Relaxed structures from a DFT study of the Σ75 (7-51)[11-2] symmetric tilt grain boundary in CsCl-type RhAl

They can include metastable forms and reference structures, such as a clean host or a free molecule. Learned potentials proposed many of the starting structures, and made any amorphous part.

One form of the boundary (70 Al and 70 Rh atoms), relaxed in r2SCAN:
140
Lattice="7.2959 0 0 -3.648 10.5307 0 0 0 24.9587" pbc="T T T"
Al -0.603 9.473 0.042
Rh 1.832 10.312 0.219
Al 0.619 0.638 0.458
Rh 3.069 1.465 0.634
Al 5.505 2.283 0.846
Rh 0.645 3.14 0.974
Al 3.071 3.951 1.13
Rh 5.488 4.804 1.22
Al 0.648 5.655 1.364
Rh 3.051 6.513 1.54
Al -1.829 7.394 1.71
Rh 0.631 8.195 1.836
Al 3.066 9.081 2.052
Rh -1.807 9.923 2.263
Al 4.251 0.245 2.542
Rh 6.735 1.061 2.719
Al 1.843 1.828 3.074
Rh 4.287 2.724 3.122
Al -0.561 3.501 3.258
Rh 1.843 4.387 3.313
Al 4.3 5.251 3.38
Rh -0.549 6.1 3.476
Al 1.824 7.04 3.794
Rh 4.266 7.889 3.881
Al -0.542 8.667 4.021
Rh 1.871 9.493 4.168
Rh 3.102 0.493 4.894
Al -3.04 10.153 5.337
Rh 0.632 2.298 5.407
Al 3.076 3.17 5.432
Rh 5.547 4.087 5.436
Al 0.655 4.99 5.441
Rh 3.098 5.764 5.445
Al -1.782 6.591 5.446
Al 5.474 1.426 5.472
Rh 1.825 9.573 6.686
Al -0.616 8.924 6.757
Rh 4.268 7.971 6.946
Al 1.798 7.107 7.035
Rh -0.541 6.133 7.392
Al 4.301 5.282 7.502
Al -0.569 3.533 7.618
Rh 1.839 4.376 7.555
Al 1.848 1.789 7.721
Rh 4.264 2.742 7.759
Rh 6.725 1.103 8.159
Al 4.246 0.285 8.371
Rh -1.812 9.96 8.671
Al 3.052 9.121 8.803
Rh 0.604 8.25 9.001
Al -1.848 7.446 9.136
Rh 3.03 6.555 9.306
Al 0.64 5.696 9.496
Al 3.06 3.99 9.736
Rh 5.482 4.865 9.659
Rh 0.621 3.175 9.914
Al 5.486 2.328 10.025
Rh 3.051 1.508 10.251
Al 0.592 0.669 10.429
Rh 1.813 10.348 10.665
Al -0.623 9.504 10.841
Rh 4.222 8.651 11.064
Al 1.808 7.825 11.206
Rh -0.62 6.992 11.368
Al 4.238 6.141 11.513
Rh 1.817 5.289 11.671
Al -0.606 4.436 11.83
Rh 4.258 3.59 11.977
Al 1.816 2.748 12.125
Rh -0.61 1.901 12.31
Al 4.251 1.058 12.522
Rh 1.816 0.219 12.698
Al 3.029 9.893 12.938
Rh 0.579 9.065 13.113
Al -1.857 8.247 13.326
Rh 3.003 7.391 13.453
Al 0.577 6.579 13.609
Rh -1.841 5.727 13.7
Al 3 4.876 13.844
Rh 0.597 4.018 14.019
Al 5.477 3.137 14.19
Rh 3.017 2.335 14.315
Al 0.582 1.45 14.531
Rh 5.455 0.608 14.743
Al -0.603 10.285 15.021
Rh -3.087 9.47 15.198
Rh -0.639 7.807 15.602
Al 1.805 8.703 15.553
Al 4.209 7.03 15.737
Rh 1.805 6.143 15.792
Al -0.652 5.28 15.86
Rh 4.197 4.431 15.956
Al 1.824 3.49 16.274
Rh -0.618 2.642 16.36
Al 4.19 1.863 16.5
Rh 1.777 1.038 16.647
Rh 0.546 10.038 17.373
Al 6.688 0.378 17.817
Al 5.43 3.94 17.926
Rh 0.55 4.767 17.924
Al 2.993 5.54 17.92
Rh -1.9 6.444 17.915
Al 0.571 7.361 17.911
Rh 3.016 8.232 17.886
Al -1.826 9.104 17.951
Rh 1.823 0.957 19.165
Al 4.264 1.607 19.236
Rh -0.62 2.559 19.425
Al 1.85 3.424 19.515
Rh 4.189 4.397 19.872
Al -0.653 5.249 19.981
Rh 1.809 6.155 20.035
Al 4.217 6.997 20.097
Rh -0.616 7.789 20.238
Al 1.8 8.742 20.2
Rh -3.077 9.427 20.638
Al -0.598 10.246 20.85
Rh 5.46 0.571 21.15
Al 0.596 1.409 21.282
Rh 3.044 2.281 21.48
Al 5.496 3.085 21.615
Rh 0.618 3.976 21.785
Al 3.008 4.834 21.975
Rh -1.834 5.666 22.138
Al 0.588 6.541 22.216
Rh 3.027 7.356 22.394
Al -1.838 8.203 22.504
Rh 0.597 9.023 22.73
Al 3.056 9.861 22.909
Rh 1.835 0.183 23.144
Al 4.271 1.027 23.321
Rh -0.574 1.88 23.544
Al 1.84 2.706 23.685
Rh 4.268 3.539 23.848
Al -0.59 4.39 23.992
Rh 1.831 5.242 24.151
Al 4.254 6.095 24.309
Rh -0.61 6.941 24.456
Al 1.832 7.782 24.605
Rh 4.258 8.63 24.79

One form of the boundary (70 Al and 70 Rh atoms), relaxed in r2SCAN:
140
Lattice="7.2959 0 0 -3.648 10.5307 0 0 0 24.911" pbc="T T T"
Al -0.01 5.043 0.086
Rh 2.437 5.861 0.293
Al 4.855 6.718 0.488
Rh 0.022 7.547 0.66
Al 2.452 8.353 0.844
Rh -2.423 9.213 0.947
Al 0.021 10.048 1.09
Rh 6.083 0.368 1.215
Al 1.207 1.233 1.416
Rh 3.643 2.08 1.535
Al 6.066 2.949 1.743
Rh 1.222 3.78 1.88
Al 3.646 4.653 2.231
Rh -1.203 5.5 2.314
Al 1.246 6.293 2.687
Rh 3.677 7.131 2.808
Al -1.185 7.918 3.015
Rh 1.237 8.798 3.065
Al 3.686 9.619 3.18
Rh -1.196 10.462 3.226
Al 4.932 0.839 3.366
Rh 0.009 1.684 3.556
Al 2.393 2.607 3.723
Rh 4.883 3.379 3.903
Al 0.003 4.174 4.01
Rh 2.459 4.996 4.536
Rh 0.016 6.614 5.005
Al 4.852 5.752 5.21
Al 1.289 0.52 5.292
Rh 3.674 1.366 5.312
Al 2.451 7.562 5.324
Rh -2.385 8.434 5.266
Al 0.05 9.331 5.282
Rh 2.494 10.204 5.283
Al -0.032 4.388 6.511
Al 2.362 3.015 6.556
Rh 4.868 3.485 6.623
Rh 0.066 1.816 6.941
Al 4.999 0.905 7.2
Rh -1.175 10.473 7.335
Al 3.705 9.689 7.389
Al -1.178 7.955 7.518
Rh 1.252 8.822 7.499
Rh 3.677 7.192 7.797
Al 1.27 6.355 7.919
Rh -1.188 5.576 8.285
Al 3.668 4.72 8.354
Rh 1.231 3.874 8.638
Al 6.079 3.027 8.787
Rh 3.64 2.167 8.96
Al 1.228 1.329 9.093
Rh 6.111 0.461 9.333
Al 0.039 10.135 9.456
Rh -2.411 9.309 9.634
Al 2.469 8.437 9.713
Rh 0.025 7.627 9.912
Al 4.864 6.798 10.088
Rh 2.447 5.932 10.273
Al 0 5.101 10.479
Rh 4.854 4.255 10.686
Al 2.434 3.412 10.857
Rh -0.004 2.578 11.037
Al 4.851 1.746 11.178
Rh 2.436 0.902 11.34
Al 0.01 0.047 11.505
Rh 1.23 9.726 11.658
Al -1.202 8.876 11.808
Rh 3.657 8.029 11.976
Al 1.216 7.19 12.132
Rh -1.202 6.34 12.346
Al 3.658 5.488 12.542
Rh 1.211 4.67 12.748
Al -1.207 3.813 12.943
Rh 3.626 2.984 13.115
Al 1.196 2.178 13.3
Rh 6.071 1.318 13.402
Al 3.627 0.483 13.546
Rh -2.435 10.162 13.67
Al 2.441 9.297 13.871
Rh 0.004 8.451 13.991
Al -2.418 7.581 14.198
Rh 2.426 6.751 14.335
Al 0.002 5.878 14.687
Rh 4.851 5.031 14.77
Al 2.402 4.238 15.143
Rh -0.029 3.399 15.264
Rh 2.411 1.733 15.52
Al 4.833 2.613 15.47
Al -0.038 0.912 15.635
Rh 4.844 0.069 15.682
Al -1.284 9.692 15.822
Rh 3.639 8.847 16.012
Al 1.255 7.924 16.179
Rh -1.235 7.151 16.359
Al 3.644 6.357 16.465
Rh 1.189 5.535 16.991
Rh 3.632 3.917 17.461
Rh 1.154 0.327 17.738
Al 3.598 1.2 17.737
Rh 6.033 2.096 17.722
Al -1.204 4.779 17.666
Al 2.358 10.011 17.747
Al 1.197 2.969 17.779
Rh -0.027 9.165 17.768
Al 3.68 6.143 18.966
Al 1.286 7.516 19.012
Rh -1.22 7.046 19.079
Rh 3.582 8.714 19.397
Al -1.351 9.625 19.655
Rh 4.823 0.058 19.791
Al -0.057 0.841 19.844
Rh 2.396 1.709 19.954
Al 4.826 2.576 19.973
Rh -0.029 3.339 20.252
Al 2.378 4.176 20.375
Rh 4.836 4.955 20.741
Al -0.02 5.811 20.809
Rh 2.417 6.656 21.093
Al -2.431 7.504 21.243
Rh 0.008 8.364 21.416
Al 2.42 9.202 21.549
Rh -2.463 10.07 21.789
Al 3.609 0.396 21.911
Rh 6.059 1.222 22.09
Al 1.179 2.093 22.169
Rh 3.623 2.904 22.367
Al -1.216 3.733 22.543
Rh 1.201 4.599 22.729
Al 3.648 5.43 22.935
Rh -1.207 6.276 23.142
Al 1.214 7.119 23.312
Rh 3.652 7.953 23.493
Al -1.203 8.785 23.634
Rh 1.211 9.628 23.795
Al 3.638 10.484 23.96
Rh 2.418 0.805 24.114
Al 4.85 1.655 24.263
Rh -0.009 2.502 24.432
Al 2.431 3.341 24.587
Rh 4.85 4.191 24.801

One form of the boundary (68 Al and 68 Rh atoms), relaxed in r2SCAN:
136
Lattice="7.2959 0 0 -3.648 10.5307 0 0 0 24.2345" pbc="T T T"
Al -0.928 9.07 0.1
Rh 1.506 9.917 0.295
Al 0.279 0.22 0.474
Rh 2.726 1.067 0.634
Al 5.147 1.902 0.812
Rh 0.293 2.735 0.935
Al 2.757 3.568 1.07
Rh 5.16 4.415 1.271
Al 0.293 5.272 1.43
Rh 2.741 6.097 1.593
Al -2.151 6.968 1.816
Rh 0.273 7.811 1.927
Al 2.725 8.636 2.174
Rh -2.143 9.502 2.329
Al 0.269 10.342 2.582
Rh 6.369 0.648 2.711
Al 1.522 1.472 2.932
Rh 3.97 2.354 3.047
Al -0.835 3.146 3.197
Rh 1.598 3.999 3.237
Al 3.979 4.918 3.59
Rh -0.858 5.737 3.603
Al 1.518 6.546 3.811
Rh 3.884 7.36 4.016
Al -1.005 8.147 4.276
Rh 1.421 8.952 4.307
Al -3.313 9.931 4.606
Rh 2.767 0.264 4.814
Al 5.185 1.295 5.083
Rh 0.425 1.958 5.209
Al 2.921 2.979 5.321
Rh 5.397 3.808 5.316
Al 0.569 4.534 5.309
Al 2.34 7.442 6.429
Rh -2.481 8.369 6.483
Al -0.011 9.179 6.479
Rh 2.388 10.045 6.507
Rh -0.169 6.559 6.648
Al 4.595 5.794 6.719
Rh 2.179 4.851 7.204
Al -0.43 3.912 7.498
Al 2.019 2.262 7.695
Rh 4.415 3.133 7.676
Rh -0.295 1.493 8.048
Al 4.559 0.712 8.107
Rh -1.425 10.34 8.3
Al 3.517 9.461 8.506
Rh 1.015 8.626 8.626
Al -1.421 7.776 8.674
Rh 3.416 6.966 8.876
Al 0.942 6.113 8.979
Rh -1.503 5.306 9.258
Al 3.347 4.447 9.436
Rh 0.923 3.608 9.663
Al 5.768 2.741 9.809
Rh 3.337 1.897 10.037
Al 0.936 1.059 10.162
Rh 5.8 0.192 10.376
Al -0.271 9.899 10.482
Rh -2.686 9.047 10.7
Al 2.177 8.203 10.823
Rh -0.274 7.383 10.971
Al 4.579 6.539 11.144
Rh 2.144 5.699 11.315
Al -0.303 4.862 11.483
Rh 4.58 4.014 11.678
Al 2.139 3.161 11.871
Rh -0.291 2.317 12.048
Al 4.576 1.461 12.217
Rh 2.142 0.614 12.412
Al 3.369 10.31 12.591
Rh 0.922 9.464 12.751
Al -1.499 8.629 12.929
Rh 3.355 7.795 13.052
Al 0.891 6.962 13.187
Rh -1.512 6.115 13.388
Al 3.355 5.258 13.547
Rh 0.907 4.434 13.71
Al 5.799 3.563 13.933
Rh 3.375 2.72 14.044
Al 0.923 1.895 14.291
Rh 5.791 1.029 14.446
Al 3.379 0.189 14.699
Rh -2.721 9.883 14.829
Al 2.126 9.058 15.049
Rh -0.322 8.177 15.164
Al 4.483 7.385 15.315
Rh 2.05 6.532 15.354
Rh 4.506 4.793 15.72
Al -0.331 5.613 15.707
Al 2.13 3.985 15.928
Rh -0.236 3.171 16.133
Rh 2.227 1.579 16.424
Al 4.653 2.384 16.394
Al 6.961 0.6 16.723
Rh 0.881 10.267 16.931
Al -1.537 9.236 17.201
Rh 3.222 8.573 17.326
Al 3.079 5.997 17.426
Rh -1.749 6.723 17.434
Al 0.727 7.552 17.438
Al 1.308 3.089 18.547
Rh 1.26 0.486 18.624
Al 3.659 1.352 18.596
Rh 6.129 2.162 18.601
Rh 3.817 3.971 18.766
Al -0.947 4.737 18.836
Rh 1.469 5.68 19.321
Al 4.078 6.618 19.615
Rh -0.767 7.398 19.793
Al 1.629 8.269 19.812
Rh 3.943 9.038 20.166
Al -0.911 9.818 20.224
Rh 5.073 0.191 20.418
Al 0.131 1.07 20.623
Rh 2.633 1.905 20.744
Al 5.069 2.754 20.791
Rh 0.231 3.565 20.993
Al 2.706 4.418 21.096
Rh 5.151 5.224 21.375
Al 0.301 6.084 21.553
Rh 2.725 6.923 21.78
Al -2.12 7.79 21.926
Rh 0.311 8.634 22.154
Al 2.712 9.472 22.279
Rh -2.153 10.339 22.494
Al 3.919 0.632 22.599
Rh 6.334 1.484 22.817
Al 1.471 2.327 22.94
Rh 3.922 3.148 23.089
Al -0.931 3.991 23.262
Rh 1.504 4.832 23.433
Al 3.95 5.668 23.601
Rh -0.932 6.517 23.795
Al 1.509 7.37 23.988
Rh 3.939 8.214 24.165

The cleaved cell (70 Al and 70 Rh atoms), relaxed in r2SCAN:
140
Lattice="7.2959 0 0 -3.648 10.5307 0 0 0 37.911" pbc="T T F"
Al -0.133 4.117 6.947
Rh 4.84 3.313 7.13
Al 2.451 2.492 7.194
Al 4.9 0.87 7.444
Rh 0.071 1.726 7.437
Al 3.68 9.733 7.74
Rh 2.469 0.055 7.773
Al -1.178 8.07 8.065
Rh 1.251 8.951 8.101
Al 1.266 6.451 8.439
Rh 3.695 7.28 8.421
Al 3.693 4.773 8.735
Rh -1.143 5.585 8.667
Rh 1.276 3.92 9.038
Al 6.094 3.014 9.233
Rh 3.652 2.211 9.459
Al 1.24 1.343 9.565
Rh 6.099 0.523 9.775
Al 0.023 10.193 9.886
Rh -2.409 9.359 10.102
Al 2.457 8.497 10.204
Rh 0.006 7.646 10.426
Al 4.876 6.806 10.544
Rh 2.442 5.943 10.772
Al 0.007 5.127 10.897
Rh 4.876 4.286 11.126
Al 2.443 3.453 11.303
Rh 0.015 2.619 11.479
Al 4.868 1.773 11.642
Rh 2.438 0.938 11.802
Al -0.001 0.087 11.944
Rh 1.225 9.764 12.117
Al -1.212 8.916 12.267
Rh 3.657 8.064 12.439
Al 1.218 7.214 12.599
Rh -1.207 6.362 12.815
Al 3.663 5.512 12.995
Rh 1.204 4.69 13.216
Al -1.206 3.846 13.391
Rh 3.633 3.016 13.574
Al 1.202 2.209 13.752
Rh 6.077 1.355 13.863
Al 3.626 0.516 14.002
Rh -2.439 10.202 14.129
Al 2.44 9.331 14.321
Rh 0.004 8.485 14.447
Al -2.419 7.615 14.649
Rh 2.428 6.778 14.794
Al 0.002 5.909 15.138
Rh 4.852 5.058 15.237
Al 2.4 4.27 15.594
Rh -0.031 3.429 15.732
Al 4.834 2.639 15.924
Rh 2.41 1.765 15.982
Rh 4.843 0.1 16.139
Al -0.037 0.943 16.096
Al -1.284 9.727 16.275
Rh 3.639 8.881 16.465
Al 1.258 7.955 16.629
Rh -1.235 7.191 16.804
Al 3.646 6.396 16.925
Rh 1.189 5.57 17.449
Rh 3.622 3.938 17.907
Al -1.22 4.8 18.003
Rh 1.155 0.349 18.199
Al 3.597 1.225 18.2
Rh 6.028 2.116 18.183
Al 1.189 2.994 18.249
Rh -0.026 9.188 18.221
Al 2.358 10.035 18.202
Al 3.68 6.131 19.42
Rh -1.215 7.039 19.513
Al 1.286 7.528 19.461
Rh 3.585 8.712 19.835
Al -1.354 9.624 20.109
Rh 4.826 0.057 20.252
Al -0.058 0.84 20.31
Rh 2.397 1.702 20.422
Al 4.833 2.566 20.454
Rh -0.023 3.323 20.728
Al 2.385 4.164 20.842
Rh 4.84 4.946 21.192
Al -0.011 5.796 21.243
Rh 2.422 6.652 21.538
Al -2.424 7.497 21.678
Rh 0.011 8.359 21.856
Al 2.423 9.201 21.995
Rh -2.464 10.066 22.243
Al 3.605 0.398 22.374
Rh 6.061 1.216 22.563
Al 1.18 2.086 22.647
Rh 3.627 2.893 22.839
Al -1.211 3.718 23.008
Rh 1.206 4.581 23.18
Al 3.659 5.408 23.379
Rh -1.201 6.259 23.568
Al 1.219 7.106 23.735
Rh 3.659 7.953 23.923
Al -1.205 8.789 24.068
Rh 1.21 9.634 24.241
Al 3.63 10.495 24.435
Rh 2.415 0.806 24.581
Al 4.848 1.649 24.759
Rh -0.005 2.491 24.925
Al 2.43 3.321 25.091
Rh 4.862 4.159 25.261
Al 0.01 4.998 25.446
Rh 2.438 5.836 25.604
Al 4.877 6.69 25.791
Rh 0.014 7.531 25.953
Al 2.447 8.38 26.133
Rh -2.413 9.237 26.294
Al 0.012 10.074 26.463
Rh 6.083 0.388 26.631
Al 1.209 1.242 26.856
Rh 3.647 2.058 26.968
Al 6.078 2.911 27.212
Rh 1.223 3.744 27.314
Al 3.667 4.577 27.546
Rh -1.207 5.432 27.638
Al 1.238 6.273 27.865
Rh 3.671 7.13 27.968
Al -1.191 7.957 28.196
Rh 1.235 8.822 28.299
Al 3.671 9.651 28.54
Rh -1.183 10.502 28.635
Al 4.926 0.844 28.932
Rh 0.06 1.69 29.067
Al 2.453 2.547 29.346
Rh 4.897 3.369 29.367
Al 0.019 4.182 29.667
Rh 2.457 5.063 29.655
Al 4.893 5.834 29.995
Rh 0.03 6.705 29.979
Al 2.453 7.529 30.302
Rh -2.392 8.356 30.314
Al 0.02 9.156 30.593
Rh 2.465 10.007 30.639
Al 1.226 0.297 30.849
Rh 3.583 1.063 30.964
